Relaxed structures from a DFT study of the aqueous cleavage of the Si-O bond of Si(OSiH3)(OH)2-OSiH3 (a cluster model of SiO2) by HF; 4 further explicit waters

They can include metastable forms and fragments. Learned potentials proposed many of the starting structures.

The reactants' complex (1 F, 17 H, 8 O and 3 Si atoms, singlet), relaxed in B3LYP-D4 in a continuum of water:
29
pbc="F F F"
O -1.106 0.675 0.412
Si -0.721 -0.413 -0.748
O 0.896 -0.642 -0.85
O -1.199 0.103 -2.206
Si -0.813 0.554 -3.743
O -1.521 -1.772 -0.389
Si -1.717 -3.165 0.465
F 2.193 -1.201 1.363
O 2.305 1.759 -1.304
O 1.433 0.565 2.732
O 0.863 2.466 0.88
O -1.165 -0.028 3.105
H -0.473 1.426 0.562
H 1.397 -0.913 -0.037
H -0.355 -0.627 -4.513
H -2.028 1.123 -4.367
H 0.265 1.572 -3.712
H -0.512 -4.016 0.316
H -2.904 -3.867 -0.073
H -1.925 -2.847 1.899
H 1.855 -0.383 2.015
H 1.89 0.869 -1.285
H 2.008 2.151 -2.14
H 1.309 1.34 2.123
H 0.504 0.313 2.997
H 0.75 3.414 1.044
H 1.437 2.376 0.075
H -1.32 0.141 2.148
H -1.349 -0.973 3.227

The products' complex (1 F, 17 H, 8 O and 3 Si atoms, singlet), relaxed in B3LYP-D4 in a continuum of water:
29
pbc="F F F"
O -0.637 1.362 1.696
Si -1.842 0.739 0.808
O -2.167 -0.794 1.205
O -1.558 0.907 -0.768
Si -1.322 1.72 -2.181
O -0.474 -2.357 -0.149
Si -0.597 -2.36 -1.804
F -3.186 1.546 1.176
O 2.338 0.475 -0.781
O 0.961 -0.32 3.197
O 1.791 -1.586 0.975
O 1.201 2.645 0.375
H 0.329 0.293 2.754
H -1.581 -1.474 0.775
H -2.131 1.063 -3.233
H -1.749 3.13 -2.02
H 0.111 1.664 -2.543
H -2.035 -2.217 -2.122
H 0.174 -1.236 -2.393
H -0.085 -3.635 -2.366
H 0.074 1.911 1.229
H 1.831 0.273 -1.582
H 2.482 -2.24 1.163
H 0.413 -0.871 3.777
H 0.411 -2.144 0.268
H 1.862 3.088 0.928
H 2.171 -0.286 -0.175
H 1.539 -1.182 1.85
H 1.676 1.886 -0.058

An intermediate (1 F, 17 H, 8 O and 3 Si atoms, singlet), relaxed in B3LYP-D4 in a continuum of water:
29
pbc="F F F"
O -0.913 -1.147 -0.641
Si -0.982 -0.288 0.803
O -0.024 -0.763 2.105
O -2.004 1.024 0.945
Si -3.58 1.258 1.35
O 0.305 0.776 0.227
Si 0.137 2.365 -0.199
F -2.251 -1.349 1.365
O 2.62 -1.003 -2.58
O 2.395 -1.965 1.68
O 0.036 -0.459 -3.074
O 2.621 -0.195 -0.163
H -1.544 -1.88 -0.691
H -0.491 -1.37 2.699
H -3.849 2.71 1.207
H -4.491 0.511 0.448
H -3.846 0.858 2.754
H 1.454 2.766 -0.757
H -0.158 3.242 0.959
H -0.889 2.563 -1.251
H 2.983 -1.826 2.439
H 2.738 -1.96 -2.684
H 1.675 -0.819 -2.842
H 2.672 -0.952 0.521
H 1.524 -1.571 1.942
H -0.125 0.482 -3.239
H -0.347 -0.64 -2.178
H 2.656 -0.579 -1.121
H 1.679 0.21 -0.025

An intermediate (1 F, 17 H, 8 O and 3 Si atoms, singlet), relaxed in B3LYP-D4 in a continuum of water:
29
pbc="F F F"
O -1.661 -0.829 -0.078
Si -0.678 0.096 -1.065
O -0.08 1.541 -0.495
O 0.797 -0.807 -0.283
Si 1.862 -1.806 -1.132
O -0.128 -0.54 -2.488
Si -0.564 -0.527 -4.079
F -1.991 0.882 -1.787
O -1.032 2.341 2.083
O -1.502 -0.403 2.647
O 1.166 -0.584 2.153
O 1.682 2.049 2.54
H -1.313 1.461 2.413
H 0.807 1.506 -0.109
H 2.623 -1.038 -2.137
H 2.787 -2.304 -0.088
H 1.147 -2.945 -1.741
H -0.543 0.854 -4.617
H -1.915 -1.109 -4.258
H 0.431 -1.354 -4.8
H -2.605 -0.685 -0.25
H -1.666 -0.659 1.709
H -0.87 2.184 1.13
H -2.103 -0.938 3.187
H 0.25 -0.616 2.522
H 1.464 0.348 2.327
H 0.959 -0.708 0.781
H 0.721 2.278 2.482
H 1.956 2.31 3.432

An intermediate (1 F, 17 H, 8 O and 3 Si atoms, singlet), relaxed in B3LYP-D4 in a continuum of water:
29
pbc="F F F"
O -0.554 -1.477 0.22
Si -0.897 -0.258 1.325
O 0.006 -0.147 2.707
O -1.957 0.938 0.899
Si -3.566 1.264 1.048
O 0.389 0.788 0.399
Si 0.041 2.247 -0.378
F -2.075 -1.182 2.107
O 2.572 -0.033 -2.597
O 1.991 -2.673 0.568
O 0.019 -0.997 -2.46
O 2.687 -0.086 0.095
H -1.141 -2.245 0.298
H 0.797 0.406 2.652
H -3.804 2.559 0.37
H -4.376 0.206 0.397
H -3.949 1.374 2.476
H -0.937 2.056 -1.466
H 1.344 2.655 -0.953
H -0.408 3.264 0.592
H 2.061 -3 1.478
H 3.109 -0.684 -3.073
H 1.648 -0.389 -2.62
H 2.6 -1.045 0.328
H 1.062 -2.371 0.476
H -0.64 -0.358 -2.772
H -0.196 -1.14 -1.51
H 2.782 -0.077 -0.896
H 1.392 0.405 0.288
